Relaxed point defects in AlS (R3m)

Each is one defect in a periodic cell, named by the atoms that it adds and removes. Nearby atoms may have rearranged, and its site needn't be the most stable one. Unless it was free, the lattice is the bulk crystal's, which may come from another functional.

One interstitial Cl atom (Al24ClS24, charge -1), relaxed in r2SCAN+rVV10:
49
Lattice="10.6898 0 0 1.7816 7.2004 7.939 5.3449 -5.1431 7.939" pbc="T T T"
Al 3.57 0.049 2.463
Al 7.123 -0.003 2.455
Al 10.693 0.048 2.47
S 5.335 -1.023 3.5
S 8.919 -1.028 3.479
S 12.482 -1.034 3.457
S 7.127 2.025 3.504
S 3.518 2.035 3.621
S 10.735 2.031 3.633
S 5.39 -3.109 6.648
S 8.863 -3.105 6.645
S 12.473 3.146 6.636
S 10.669 0.02 6.748
S 12.484 -3.115 6.777
S 3.599 0.016 6.768
S 7.133 -0.021 6.787
S 5.342 3.096 6.777
S 8.909 3.107 6.787
S 3.57 6.171 6.817
Al 7.127 -2.106 7.795
Al 10.6 -2.1 7.788
Al 14.354 -2.104 7.803
Al 5.353 1.026 7.815
Al 8.916 1.026 7.806
Al 12.47 1.139 7.785
Al 3.525 4.088 7.808
Al 7.117 4.133 7.81
Al 10.736 4.099 7.806
Cl 12.472 -1.015 9.108
Al 7.122 -2.107 10.42
Al 10.597 -2.1 10.419
Al 14.348 -2.102 10.428
Al 5.347 1.027 10.391
Al 8.914 1.024 10.381
Al 12.467 1.136 10.422
Al 7.114 4.131 10.388
Al 10.736 4.096 10.404
Al 14.211 4.084 10.405
S 7.133 -0.014 11.412
S 5.341 3.095 11.428
S 8.906 3.1 11.403
S 10.661 0.023 11.455
S 14.285 0.025 11.453
S 12.471 3.141 11.579
S 12.463 1.039 14.703
S 16.049 1.031 14.731
Al 7.131 2.106 15.749
Al 10.698 2.109 15.742
Al 14.252 2.054 15.754

One interstitial Cl atom (Al24ClS24, charge +1), loosely relaxed in r2SCAN+rVV10:
49
Lattice="10.6898 0 0 1.7816 7.2004 7.939 5.3449 -5.1431 7.939" pbc="T T T"
Al 3.52 0.01 2.43
Al 7.096 0.071 2.461
Al 10.662 0.065 2.477
S 5.317 -1.03 3.436
S 8.873 -1.009 3.442
S 3.526 2.087 3.436
S 12.437 -1.009 3.491
S 6.929 1.981 3.797
S 10.811 1.99 3.794
Al 8.87 3.112 3.979
S 12.345 -3.116 6.539
S 3.532 0.132 6.543
S 5.402 -3.114 6.551
S 8.877 3.103 6.589
S 12.446 3.108 6.749
S 8.873 -3.051 6.799
S 7.076 -0.001 6.778
S 10.679 -0.003 6.784
S 5.295 3.112 6.751
Al 14.218 -2.034 7.105
Al 7.077 4.149 7.742
Al 10.67 4.15 7.746
Al 7.051 -2.067 7.811
Al 10.696 -2.073 7.807
Al 5.276 1.041 7.789
Al 8.876 1.029 7.755
Al 12.479 1.041 7.79
Al 3.524 4.168 7.787
Cl 14.211 -2.043 9.277
Al 7.128 4.118 10.336
Al 10.622 4.123 10.34
Al 7.04 -2.052 10.408
Al 10.701 -2.057 10.407
Al 5.273 1.027 10.398
Al 12.477 1.031 10.4
Al 8.875 1.086 10.352
Al 14.21 4.157 10.36
S 7.096 0.031 11.386
S 10.656 0.027 11.381
S 5.324 3.125 11.363
S 8.879 3.108 11.429
S 12.414 3.122 11.368
S 14.223 0.216 11.725
S 8.863 1.064 14.667
S 12.437 1.067 14.686
S 16.016 1.089 14.721
Al 7.12 2.124 15.742
Al 10.639 2.069 15.733
Al 14.212 2.124 15.728
